Relaxed structures from a DFT study of interstitial H in amorphous In-Ga-Zn oxide (In:Ga:Zn = 10:1:1)

They can include metastable forms and reference structures, such as a clean host or a free molecule. Learned potentials proposed many of the starting structures, and made any amorphous part.

A periodic cell (Ga6HIn60O105Zn6, charge +1), relaxed in HSE06:
178
Lattice="13.3139 0 0 0 13.3139 0 0 0 13.3139" pbc="T T T"
O 12.504 2.263 0.093
O 2.404 4.866 0.124
O 1.824 7.754 0.069
In 13.027 7.884 0.137
In 6.301 3.324 0.229
Zn 10.844 5.737 0.162
In 6.251 6.736 0.218
O 8.699 10.717 0.168
O 1.926 2.384 0.526
In 6.821 9.65 0.593
In 10.338 9.674 0.694
O 12.724 5.707 0.797
O 4.94 8.521 0.938
O 6.202 11.633 0.877
In 8.187 12.641 0.94
O 10.044 0.263 1.016
In 3 9.608 0.959
In 13.079 11.487 1.047
O 4.686 2.313 1.068
O 4.861 5.523 1.19
In 0.508 1.192 1.367
In 2.974 6.484 1.373
Ga 8.494 4.722 1.649
O 9.607 3.193 1.655
O 10.002 5.839 1.931
O 1.413 10.683 1.866
In 2.989 3.456 1.997
O 11.454 10.843 2.165
O 6.985 3.628 2.263
O 7.441 6.251 2.32
O 12.796 8.083 2.306
O 6.969 0.446 2.358
O 12.857 13.141 2.441
O 2.793 8.183 2.602
O 9.596 9.141 2.622
In 5.26 12.195 2.594
O 2.218 5.222 2.838
O 6.779 9.283 2.798
O 3.823 10.674 2.783
In 11.951 5.868 2.902
In 5.68 2.027 2.975
In 10.815 12.795 2.953
In 5.817 5.236 3.141
O 4.207 0.524 3.187
O 12.042 3.653 3.184
In 8.843 7.365 3.241
O 1.593 2.041 3.277
Ga 10.319 2.933 3.311
In 4.84 8.679 3.32
O 8.882 11.898 3.299
O 4.418 3.668 3.532
In 11.503 9.219 3.552
Ga 2.097 10.918 3.561
In 1.135 7.877 3.814
O 9.995 1.247 3.995
O 4.731 6.71 4.051
Ga 2.772 0.889 4.219
O 10.7 7.145 4.173
In 7.945 10.24 4.228
In 7.854 0.137 4.315
O 13.239 6.328 4.416
O 6.329 11.828 4.393
O 1.899 12.555 4.449
In 0.177 3.125 4.571
O 9.493 4.01 4.586
In 3.237 5.37 4.736
O 1.081 9.821 4.661
O 6.69 1.876 4.834
O 11.495 12.435 4.958
O 6.852 5.226 5.164
H 7.513 5.924 5.232
O 8.346 8.32 5.192
O 4.506 9.545 5.219
Zn 7.781 3.444 5.338
O 1.629 4.252 5.494
O 2.192 7.118 5.518
In 0.109 12.752 5.458
O 11.547 9.447 5.591
O 3.409 1.532 5.778
O 12.994 1.464 5.819
In 10.569 0.677 6.07
O 12.37 4.146 6.129
Ga 10.556 4.228 6.132
In 10.575 7.654 6.187
In 5.351 11.211 6.173
O 8.646 13.261 6.235
O 4.288 4.201 6.285
In 0.491 5.871 6.4
In 5.348 1.844 6.527
In 3.291 8.598 6.57
O 7.322 10.501 6.591
Zn 2.704 3.119 6.67
O 9.939 5.762 6.861
In 13.139 9.637 6.874
O 10.04 2.64 6.951
In 5.716 5.35 7.12
O 5.795 13.1 7.133
O 6.912 3.289 7.161
In 7.532 8.526 7.25
O 12.534 7.41 7.283
O 0.331 11.718 7.268
O 4.373 7.093 7.469
O 1.67 9.278 7.705
In 12.672 2.329 7.795
O 4.184 10.507 7.797
O 7.265 6.479 7.922
O 9.514 8.287 7.937
In 7.789 12.309 7.851
O 11.442 0.493 7.979
O 1.429 2.89 8.048
O 1.619 5.99 8.207
In 8.489 2.73 8.39
In 2.219 11.164 8.441
O 2.824 13.109 8.413
O 4.513 1.882 8.509
In 9.284 6.171 8.779
O 12.416 4.078 8.862
Ga 3.291 6.625 8.937
O 12.075 9.657 8.949
Zn 12.921 12.68 8.869
Zn 10.115 9.815 8.997
O 9.269 11.542 9.141
In 4.819 13.099 9.105
O 8.494 0.827 9.23
O 4.884 5.317 9.22
O 6.691 8.769 9.206
In 2.23 1.527 9.393
In 12.453 7.588 9.36
O 9.512 4.151 9.55
O 6.532 11.789 9.475
Zn 10.293 13.261 9.549
O 0.117 1.168 9.626
In 1.132 4.495 9.587
In 5.131 10.003 9.752
In 5.007 3.297 9.863
In 6.157 6.911 9.936
O 3.751 8.337 9.877
O 7.086 3.148 10.095
O 10.776 6.751 10.181
O 1.015 11.377 10.18
O 2.863 3.504 10.345
O 4.013 11.621 10.502
In 11.385 3.807 10.601
O 2.388 6.247 10.622
O 8.091 6.321 10.634
O 11.774 12.361 10.581
O 9.655 9.593 10.94
In 12.6 10.411 10.908
In 7.401 1.178 10.999
In 8.108 10.992 10.986
O 5.346 0.748 11.074
O 0.126 8.31 11.072
O 10.864 1.77 11.238
O 2.274 0.856 11.328
O 13.278 4.378 11.326
In 2.253 8.285 11.335
In 8.35 4.314 11.389
In 12.716 0.764 11.555
In 9.35 7.705 11.626
O 5.236 6.427 11.747
In 3.622 5.058 11.792
O 6.262 10.227 11.754
In 2.288 12.11 11.774
O 4.892 3.367 11.994
O 7.674 12.767 12.103
In 5.441 12.141 12.184
O 10.276 4.33 12.324
O 2.524 10.114 12.361
O 8.042 2.394 12.59
In 3.685 1.543 12.655
O 12.327 10.03 12.988
O 0.451 12.916 12.991
O 10.864 7.736 13.14
O 7.842 7.984 13.13
In 0.463 4.058 13.245
O 3.761 12.801 13.224
In 10.224 2.128 13.281
O 7.588 4.988 13.266

A periodic cell (Ga6HIn60O105Zn6, charge +1), relaxed in r2SCAN:
178
Lattice="13.3139 0 0 0 13.3139 0 0 0 13.3139" pbc="T T T"
O 12.494 2.162 0.065
O 2.498 4.838 0.059
O 1.825 7.758 0.087
In 6.279 3.411 0.223
Zn 10.848 5.667 0.168
In 12.983 7.891 0.168
O 8.537 10.757 0.216
In 6.402 6.777 0.34
O 1.859 2.373 0.481
In 6.583 9.759 0.502
O 12.745 5.693 0.759
O 5.958 11.777 0.756
H 3.75 13.147 0.812
O 4.644 2.3 0.928
In 9.751 9.285 0.949
In 8.13 12.705 0.884
O 10.043 0.215 0.986
O 4.913 8.43 1.025
In 2.884 9.544 1.017
In 12.895 11.343 1.053
O 4.938 5.46 1.157
In 0.476 1.082 1.367
In 3.033 6.455 1.352
O 9.626 3.122 1.613
Ga 8.549 4.693 1.639
In 3.005 3.421 1.928
O 1.256 10.565 1.935
O 10.056 5.758 1.951
O 11.194 10.605 2.095
O 7.027 3.582 2.229
O 7.466 6.279 2.273
O 6.996 0.372 2.377
O 12.687 7.974 2.379
O 12.8 12.994 2.457
O 2.749 8.111 2.65
O 6.464 9.835 2.74
In 5.394 11.951 2.742
O 2.207 5.178 2.792
O 3.714 10.646 2.78
In 5.653 1.931 2.86
In 11.928 5.81 2.927
O 9.25 8.874 2.948
In 10.759 12.683 2.94
O 4.179 0.369 2.983
O 12.117 3.568 3.108
O 1.603 1.935 3.206
Ga 10.385 2.862 3.247
In 5.871 5.18 3.153
In 4.784 8.677 3.35
O 8.861 11.868 3.367
O 4.427 3.602 3.476
In 11.291 9.06 3.58
Ga 2.023 10.881 3.586
In 1.066 7.838 3.841
In 8.562 6.931 3.897
O 10.023 1.2 3.969
Ga 2.836 0.814 4.138
O 4.764 6.691 4.057
In 7.916 10.2 4.224
O 10.589 6.989 4.343
In 7.898 0.182 4.351
In 0.232 3.052 4.529
O 9.602 3.982 4.522
O 13.198 6.27 4.472
O 1.909 12.522 4.458
O 6.372 11.926 4.57
O 6.709 1.941 4.724
In 3.256 5.321 4.678
O 1.085 9.773 4.756
O 7.122 5.4 4.932
O 11.467 12.341 4.964
Zn 7.792 3.564 5.156
O 7.928 8.373 5.295
O 4.522 9.586 5.253
In 0.091 12.714 5.418
O 1.7 4.162 5.459
O 2.212 7.058 5.505
O 11.535 9.374 5.607
O 3.498 1.535 5.657
O 12.966 1.423 5.796
In 10.608 0.661 6.053
O 12.43 4.103 6.099
Ga 10.608 4.22 6.087
O 8.633 0.117 6.3
O 4.392 4.242 6.251
In 10.748 7.562 6.343
In 5.392 11.236 6.28
In 5.436 1.918 6.448
In 0.575 5.765 6.422
In 3.313 8.549 6.552
Zn 2.813 3.079 6.666
In 5.927 5.503 6.758
In 13.195 9.617 6.821
O 7.362 10.6 6.77
O 9.96 5.702 6.899
O 10.216 2.652 6.991
O 7.015 3.384 7.023
O 5.837 13.185 7.163
O 12.659 7.344 7.296
O 0.335 11.699 7.262
In 7.523 8.592 7.356
O 4.496 7.103 7.462
O 1.708 9.229 7.706
In 12.631 2.396 7.753
O 4.207 10.555 7.88
In 7.831 12.399 7.921
O 11.389 0.458 7.982
O 1.466 2.943 8.005
O 7.261 6.486 8.012
O 9.545 8.273 7.966
O 1.749 5.921 8.187
In 8.531 2.745 8.294
O 2.805 13.106 8.346
O 4.466 1.967 8.374
In 2.201 11.144 8.426
O 12.48 4.203 8.834
In 9.284 6.145 8.805
Zn 12.834 12.674 8.789
Ga 3.349 6.63 8.925
O 12.078 9.606 8.906
Zn 10.129 9.86 8.987
In 4.793 13.166 9.044
O 8.503 0.87 9.219
O 9.304 11.595 9.224
In 2.156 1.486 9.325
O 6.732 8.844 9.306
In 12.508 7.527 9.36
O 0.056 1.194 9.495
O 9.541 4.124 9.54
O 4.768 5.402 9.467
In 1.222 4.472 9.631
O 6.507 11.896 9.556
Zn 10.334 0.07 9.672
In 5.003 3.341 9.765
In 5.102 10.049 9.814
In 6.186 6.941 9.948
O 3.735 8.35 9.865
O 7.087 3.19 9.986
O 10.814 6.706 10.198
O 1.065 11.21 10.192
O 2.884 3.272 10.474
In 11.423 3.775 10.55
O 2.363 6.228 10.643
O 3.983 11.749 10.564
O 11.873 12.366 10.566
O 8.12 6.325 10.675
In 7.349 1.247 10.937
O 9.697 9.613 10.944
In 12.563 10.365 10.884
O 5.228 0.912 11.015
In 8.114 11.002 11.005
O 10.887 1.69 11.143
O 0.14 8.227 11.056
O 2.005 0.795 11.307
O 0.034 4.128 11.316
In 2.239 8.312 11.338
In 8.377 4.29 11.373
In 12.863 0.79 11.531
In 9.418 7.705 11.597
O 6.207 10.274 11.738
In 3.803 5.275 11.784
In 2.17 12.057 11.792
O 4.996 3.558 11.913
O 5.342 6.705 11.856
In 5.414 12.287 12.091
O 7.612 12.834 12.068
In 3.503 1.897 12.345
O 10.332 4.263 12.302
O 2.725 10.129 12.391
O 8.028 2.415 12.549
O 12.536 9.922 12.917
O 0.438 12.809 13.063
In 10.254 2.071 13.223
O 10.804 7.696 13.216
O 7.97 8.147 13.243
O 3.65 13.1 13.162
In 0.494 4.043 13.267
O 7.676 5.026 13.257

A periodic cell (Ga6HIn60O105Zn6, charge +1), relaxed in HSE06:
178
Lattice="13.3139 0 0 0 13.3139 0 0 0 13.3139" pbc="T T T"
O 12.501 2.186 0.056
O 2.503 4.855 0.067
O 1.81 7.756 0.086
In 6.289 3.404 0.219
Zn 10.871 5.675 0.169
In 12.976 7.908 0.209
In 6.39 6.771 0.33
O 8.518 10.743 0.28
O 1.867 2.393 0.486
In 6.573 9.761 0.496
O 12.758 5.708 0.769
O 5.961 11.778 0.759
H 3.764 13.098 0.823
O 4.657 2.305 0.936
In 8.127 12.7 0.877
O 10.018 0.228 0.995
O 4.892 8.452 0.998
In 9.735 9.279 0.97
In 2.871 9.552 1
In 12.894 11.35 1.033
O 4.938 5.487 1.166
In 0.478 1.098 1.334
In 3.037 6.463 1.36
O 9.628 3.13 1.632
Ga 8.55 4.703 1.641
In 3.01 3.421 1.936
O 10.071 5.75 1.943
O 1.262 10.598 1.909
O 11.204 10.598 2.09
O 7.02 3.583 2.22
O 7.481 6.265 2.291
O 7.002 0.355 2.387
O 12.674 7.982 2.393
O 12.772 13.014 2.381
O 2.726 8.123 2.633
O 6.442 9.823 2.729
In 5.392 11.948 2.74
O 2.233 5.177 2.791
O 3.707 10.653 2.767
In 5.671 1.929 2.866
In 11.909 5.815 2.947
In 10.761 12.692 2.941
O 4.199 0.372 3.004
O 9.252 8.874 2.96
O 12.103 3.588 3.15
In 5.869 5.181 3.147
O 1.603 1.94 3.206
Ga 10.375 2.87 3.271
In 4.758 8.69 3.341
O 8.886 11.86 3.408
O 4.443 3.597 3.46
In 11.282 9.067 3.583
Ga 2.015 10.892 3.568
In 1.061 7.845 3.841
In 8.53 6.941 3.927
O 10.029 1.199 3.978
O 4.744 6.7 4.005
Ga 2.84 0.824 4.135
In 7.903 10.191 4.184
In 7.895 0.159 4.358
O 10.553 6.995 4.356
O 1.893 12.536 4.438
In 0.23 3.061 4.538
O 13.177 6.301 4.481
O 9.596 3.974 4.555
O 6.372 11.895 4.564
O 6.71 1.916 4.737
In 3.258 5.333 4.673
O 1.076 9.777 4.723
O 7.09 5.395 4.945
O 11.501 12.382 4.954
Zn 7.778 3.562 5.178
O 4.487 9.589 5.248
O 7.86 8.39 5.276
O 1.694 4.178 5.449
In 0.108 12.743 5.44
O 2.206 7.058 5.492
O 11.559 9.352 5.599
O 3.51 1.54 5.654
O 13.003 1.44 5.805
In 10.599 0.656 6.062
O 12.435 4.104 6.116
Ga 10.613 4.2 6.116
O 4.375 4.275 6.238
O 8.645 0.071 6.293
In 10.78 7.543 6.346
In 5.397 11.208 6.279
In 0.578 5.771 6.417
In 5.441 1.878 6.46
In 3.307 8.532 6.54
Zn 2.812 3.089 6.652
In 5.917 5.488 6.781
In 13.203 9.636 6.802
O 7.337 10.584 6.805
O 10.002 5.696 6.93
O 10.175 2.631 6.989
O 6.998 3.364 7.042
O 0.35 11.704 7.246
O 5.83 13.161 7.162
O 12.673 7.349 7.312
In 7.524 8.582 7.351
O 4.475 7.1 7.456
O 1.717 9.262 7.662
In 12.672 2.357 7.764
O 9.543 8.274 7.928
O 4.212 10.572 7.887
In 7.818 12.385 7.907
O 11.443 0.465 7.969
O 1.482 2.906 8.011
O 7.269 6.477 8.002
O 1.748 5.895 8.186
In 8.522 2.758 8.317
O 4.516 1.951 8.398
In 2.217 11.161 8.394
O 2.827 13.115 8.367
In 9.286 6.151 8.808
Zn 12.879 12.663 8.824
O 12.481 4.113 8.858
Ga 3.351 6.615 8.925
O 12.074 9.635 8.91
Zn 10.122 9.852 8.986
In 4.807 13.153 9.058
O 8.503 0.877 9.221
O 9.296 11.597 9.193
O 6.689 8.812 9.284
In 2.178 1.488 9.351
O 4.796 5.393 9.426
In 12.483 7.57 9.358
O 6.514 11.884 9.548
Zn 10.329 0.031 9.613
O 0.085 1.176 9.559
O 9.543 4.133 9.551
In 1.215 4.46 9.624
In 5.013 3.344 9.772
In 5.089 10.03 9.811
In 6.195 6.918 9.949
O 3.717 8.349 9.87
O 7.093 3.191 10.014
O 1.054 11.301 10.139
O 10.793 6.765 10.183
O 2.888 3.309 10.452
In 11.425 3.749 10.571
O 2.387 6.22 10.636
O 4.005 11.731 10.574
O 11.842 12.345 10.571
O 8.125 6.325 10.676
In 7.37 1.242 10.949
O 9.602 9.606 10.917
In 12.62 10.374 10.875
O 5.27 0.883 11.031
O 0.166 8.264 11.005
In 8.078 11.016 10.957
O 10.877 1.7 11.18
O 2.122 0.797 11.309
O 0.015 4.234 11.32
In 2.239 8.286 11.344
In 8.386 4.296 11.38
In 12.792 0.754 11.542
In 9.396 7.719 11.606
O 6.206 10.277 11.734
In 3.79 5.246 11.783
O 5.344 6.651 11.843
In 2.189 12.068 11.765
O 4.984 3.534 11.921
In 5.425 12.278 12.095
O 7.63 12.818 12.064
O 10.328 4.275 12.301
In 3.544 1.874 12.38
O 2.657 10.129 12.379
O 8.028 2.418 12.553
O 12.568 9.925 12.901
O 0.433 12.824 13.022
In 10.25 2.082 13.249
In 0.509 4.069 13.25
O 10.792 7.726 13.212
O 3.664 13.071 13.179
O 7.668 5.021 13.26
O 7.944 8.138 13.251

A periodic cell (Ga6HIn60O105Zn6, charge +1), relaxed in r2SCAN:
178
Lattice="13.3139 0 0 0 13.3139 0 0 0 13.3139" pbc="T T T"
O 12.486 2.202 0.087
O 2.43 4.854 0.123
O 1.846 7.731 0.057
In 13.03 7.842 0.106
O 8.668 10.732 0.15
In 6.237 3.409 0.233
Zn 10.814 5.702 0.186
In 6.302 6.726 0.258
O 1.898 2.37 0.539
In 6.777 9.65 0.579
In 10.246 9.586 0.707
O 12.714 5.671 0.778
O 6.159 11.644 0.835
O 4.91 8.455 0.935
In 2.959 9.592 0.947
In 8.138 12.679 0.87
O 10.036 0.238 0.962
O 4.673 2.289 1.049
In 13.036 11.428 1.075
O 4.911 5.423 1.187
In 0.492 1.152 1.413
In 3.051 6.483 1.369
O 9.615 3.134 1.66
Ga 8.507 4.684 1.655
O 1.352 10.604 1.924
In 3.011 3.471 1.968
O 10.009 5.786 1.986
O 11.383 10.787 2.179
O 7.007 3.612 2.257
O 7.434 6.274 2.252
O 12.786 8.021 2.301
O 6.996 0.427 2.356
O 12.833 13.091 2.525
O 2.773 8.187 2.598
O 9.503 9.028 2.65
In 5.271 12.168 2.594
O 3.8 10.673 2.74
O 2.202 5.233 2.823
O 6.718 9.349 2.781
In 11.967 5.822 2.889
In 10.775 12.776 2.859
In 5.7 2.024 2.954
O 12.101 3.597 3.121
O 4.233 0.513 3.184
In 5.88 5.231 3.23
O 1.581 1.99 3.28
Ga 10.379 2.888 3.294
In 4.811 8.686 3.318
In 8.772 7.227 3.437
O 8.921 11.893 3.362
O 4.404 3.647 3.541
In 11.444 9.115 3.521
Ga 2.104 10.869 3.591
In 1.133 7.829 3.805
O 10.13 1.185 4.011
O 4.677 6.719 4.01
Ga 2.804 0.884 4.21
O 10.715 7.116 4.231
In 7.963 10.22 4.202
In 7.846 0.132 4.343
O 13.234 6.28 4.42
O 6.349 11.826 4.393
O 1.943 12.527 4.452
In 0.197 3.095 4.561
O 9.566 3.945 4.585
In 3.248 5.333 4.726
O 1.099 9.78 4.735
O 6.73 1.9 4.811
O 11.54 12.264 5.036
O 6.916 5.305 5.062
Zn 7.744 3.591 5.247
O 4.436 9.614 5.184
O 8.405 8.388 5.254
H 11.328 11.347 5.343
O 1.651 4.217 5.491
O 2.187 7.097 5.523
In 0.225 12.773 5.547
O 11.504 9.59 5.57
O 12.87 1.409 5.785
O 3.393 1.522 5.786
In 10.587 0.734 6.103
O 12.399 4.114 6.119
Ga 10.579 4.248 6.129
In 10.559 7.712 6.223
In 5.346 11.241 6.169
O 8.694 13.255 6.246
O 4.315 4.173 6.323
In 0.5 5.843 6.399
In 5.36 1.929 6.49
In 3.279 8.612 6.559
O 7.309 10.53 6.637
Zn 2.718 3.114 6.706
In 13.195 9.603 6.849
In 5.835 5.435 6.902
O 9.994 5.779 6.877
O 10.181 2.667 7.048
O 6.957 3.33 7.121
O 5.811 13.144 7.107
O 12.549 7.453 7.23
In 7.532 8.551 7.288
O 0.332 11.687 7.3
O 4.437 7.125 7.407
In 12.596 2.367 7.82
O 1.688 9.24 7.79
O 4.191 10.511 7.793
In 7.788 12.338 7.884
O 11.428 0.427 7.997
O 1.378 2.899 8.017
O 7.278 6.51 7.967
O 9.53 8.307 7.986
O 1.651 6.002 8.176
In 8.492 2.736 8.365
O 2.762 13.122 8.373
O 4.476 1.9 8.464
In 2.239 11.14 8.534
O 12.415 4.19 8.841
In 9.285 6.159 8.782
Ga 3.345 6.608 8.882
O 12.076 9.655 8.939
Zn 12.905 12.658 8.915
Zn 10.125 9.851 9.009
In 4.778 13.117 9.048
O 8.478 0.827 9.217
O 4.861 5.362 9.202
O 9.262 11.556 9.198
In 12.47 7.579 9.339
O 6.769 8.811 9.277
In 2.185 1.537 9.386
O 6.49 11.826 9.496
Zn 10.29 0.014 9.64
O 0.062 1.196 9.598
O 9.511 4.141 9.552
In 1.138 4.522 9.583
In 5.145 10.012 9.739
In 4.986 3.347 9.787
In 6.159 6.922 9.936
O 3.807 8.303 9.866
O 7.062 3.154 10.054
O 10.812 6.702 10.188
O 0.936 11.392 10.201
O 2.849 3.482 10.325
O 3.914 11.607 10.434
In 11.389 3.843 10.589
O 2.379 6.238 10.592
O 8.101 6.309 10.641
O 11.753 12.384 10.642
In 12.506 10.395 10.938
O 5.261 0.748 11.049
In 7.33 1.196 10.973
O 9.756 9.608 10.985
In 8.122 10.967 11.02
O 0.116 8.291 11.085
O 10.85 1.76 11.174
O 13.3 4.302 11.332
In 2.262 8.269 11.309
O 2.123 0.877 11.35
In 8.337 4.292 11.382
In 12.761 0.799 11.581
In 9.376 7.686 11.604
O 6.227 10.229 11.748
In 3.636 5.077 11.774
O 5.272 6.421 11.775
In 2.22 12.111 11.796
O 4.882 3.364 11.951
In 5.386 12.143 12.144
O 7.631 12.781 12.071
O 10.278 4.296 12.338
O 2.513 10.107 12.341
In 3.646 1.562 12.607
O 8.006 2.392 12.579
O 12.288 9.976 13.018
O 7.865 8.025 13.1
O 0.437 12.88 13.062
In 10.204 2.122 13.233
O 10.851 7.675 13.157
O 3.709 12.811 13.199
In 0.474 4.022 13.266
O 7.635 4.992 13.264

A periodic cell (Ga6HIn60O105Zn6, charge +1), relaxed in HSE06:
178
Lattice="13.3139 0 0 0 13.3139 0 0 0 13.3139" pbc="T T T"
O 12.494 2.23 0.103
O 2.432 4.854 0.113
O 1.825 7.727 0.056
In 13.019 7.858 0.123
In 6.242 3.406 0.223
Zn 10.821 5.722 0.195
In 6.275 6.728 0.242
O 8.659 10.727 0.22
O 1.905 2.374 0.545
In 6.774 9.66 0.581
In 10.254 9.606 0.719
O 12.72 5.689 0.785
O 6.152 11.654 0.835
In 8.125 12.683 0.847
O 4.906 8.489 0.927
In 2.958 9.592 0.943
O 10.003 0.253 0.979
O 4.687 2.29 1.042
In 13.037 11.443 1.06
O 4.903 5.459 1.19
In 0.492 1.166 1.395
In 3.03 6.473 1.37
O 9.617 3.151 1.68
Ga 8.5 4.693 1.657
O 1.365 10.641 1.893
In 3.016 3.461 1.967
O 10.017 5.788 1.992
O 6.994 3.611 2.24
O 11.393 10.795 2.174
O 7.448 6.262 2.277
O 12.782 8.04 2.305
O 7.007 0.401 2.373
O 12.807 13.105 2.461
O 2.764 8.183 2.58
O 9.522 9.028 2.649
In 5.272 12.154 2.602
O 2.213 5.214 2.815
O 6.701 9.367 2.781
O 3.792 10.672 2.753
In 5.709 2.014 2.947
In 11.97 5.836 2.899
In 10.765 12.782 2.858
O 4.238 0.506 3.173
O 12.094 3.632 3.158
In 5.876 5.229 3.225
O 1.573 1.988 3.285
Ga 10.38 2.906 3.316
In 4.803 8.685 3.311
In 8.79 7.239 3.422
O 4.413 3.638 3.517
In 11.446 9.125 3.523
O 8.956 11.883 3.461
Ga 2.087 10.889 3.571
In 1.141 7.845 3.806
O 10.174 1.195 4.016
O 4.663 6.714 3.977
Ga 2.81 0.888 4.199
O 10.715 7.129 4.236
In 7.953 10.208 4.199
In 7.825 0.106 4.364
O 13.238 6.312 4.418
O 6.336 11.812 4.402
O 1.921 12.543 4.442
In 0.195 3.102 4.571
O 9.563 3.933 4.622
In 3.25 5.329 4.715
O 1.093 9.787 4.7
O 6.715 1.876 4.811
O 11.568 12.284 5.043
O 6.867 5.269 5.071
O 8.386 8.385 5.234
O 4.457 9.581 5.197
Zn 7.729 3.577 5.263
H 11.35 11.373 5.341
O 1.647 4.225 5.48
O 2.194 7.096 5.512
O 11.523 9.581 5.565
In 0.234 12.797 5.569
O 12.889 1.424 5.796
O 3.41 1.523 5.773
In 10.581 0.748 6.1
O 12.407 4.13 6.132
Ga 10.589 4.243 6.156
In 10.576 7.707 6.224
In 5.351 11.211 6.177
O 4.3 4.189 6.315
O 8.692 13.277 6.255
In 0.512 5.854 6.39
In 5.364 1.902 6.501
In 3.29 8.589 6.556
O 7.304 10.512 6.638
Zn 2.714 3.114 6.692
In 13.2 9.611 6.836
In 5.821 5.423 6.909
O 10.027 5.784 6.9
O 10.175 2.662 7.063
O 6.955 3.296 7.136
O 5.806 13.119 7.11
O 12.561 7.47 7.246
In 7.536 8.537 7.279
O 0.343 11.69 7.294
O 4.419 7.109 7.423
O 1.698 9.269 7.735
In 12.616 2.346 7.83
O 4.191 10.512 7.796
In 7.777 12.329 7.859
O 11.455 0.432 7.978
O 1.387 2.867 8.021
O 7.282 6.497 7.952
O 9.527 8.311 7.959
O 1.645 5.973 8.177
In 8.494 2.737 8.383
O 2.783 13.119 8.394
O 4.511 1.885 8.48
In 2.25 11.145 8.507
In 9.284 6.16 8.785
O 12.415 4.127 8.872
Ga 3.333 6.596 8.893
Zn 12.93 12.659 8.922
O 12.072 9.675 8.959
Zn 10.119 9.838 9.019
In 4.793 13.107 9.063
O 8.487 0.834 9.23
O 4.869 5.348 9.198
O 6.714 8.777 9.246
O 9.252 11.55 9.151
In 12.44 7.611 9.344
In 2.197 1.532 9.396
O 6.5 11.799 9.474
O 0.077 1.183 9.634
O 9.514 4.146 9.564
In 1.131 4.505 9.581
Zn 10.287 13.268 9.574
In 5.12 9.99 9.739
In 4.997 3.34 9.792
In 6.164 6.893 9.925
O 3.757 8.314 9.863
O 7.069 3.156 10.076
O 10.782 6.757 10.176
O 0.969 11.395 10.186
O 2.856 3.491 10.303
O 3.941 11.602 10.444
In 11.39 3.819 10.613
O 2.382 6.232 10.593
O 8.099 6.308 10.64
O 11.755 12.367 10.624
In 12.566 10.405 10.935
In 7.355 1.197 10.984
O 9.644 9.607 10.963
In 8.067 10.98 10.953
O 5.304 0.727 11.053
O 0.117 8.301 11.07
O 10.857 1.777 11.23
O 2.202 0.866 11.339
O 13.297 4.325 11.336
In 2.249 8.26 11.318
In 8.344 4.299 11.389
In 12.716 0.779 11.584
In 9.339 7.703 11.616
O 6.22 10.237 11.743
In 3.629 5.064 11.764
O 5.262 6.408 11.757
In 2.244 12.112 11.784
O 4.876 3.357 11.951
In 5.389 12.139 12.145
O 7.65 12.767 12.057
O 10.274 4.317 12.341
O 2.489 10.105 12.346
In 3.668 1.548 12.622
O 8.01 2.395 12.585
O 12.293 9.991 13.005
O 0.427 12.89 13.029
O 10.837 7.706 13.148
O 7.824 8.019 13.101
O 3.719 12.803 13.19
In 10.204 2.138 13.264
In 0.478 4.039 13.259
O 7.621 4.993 13.265
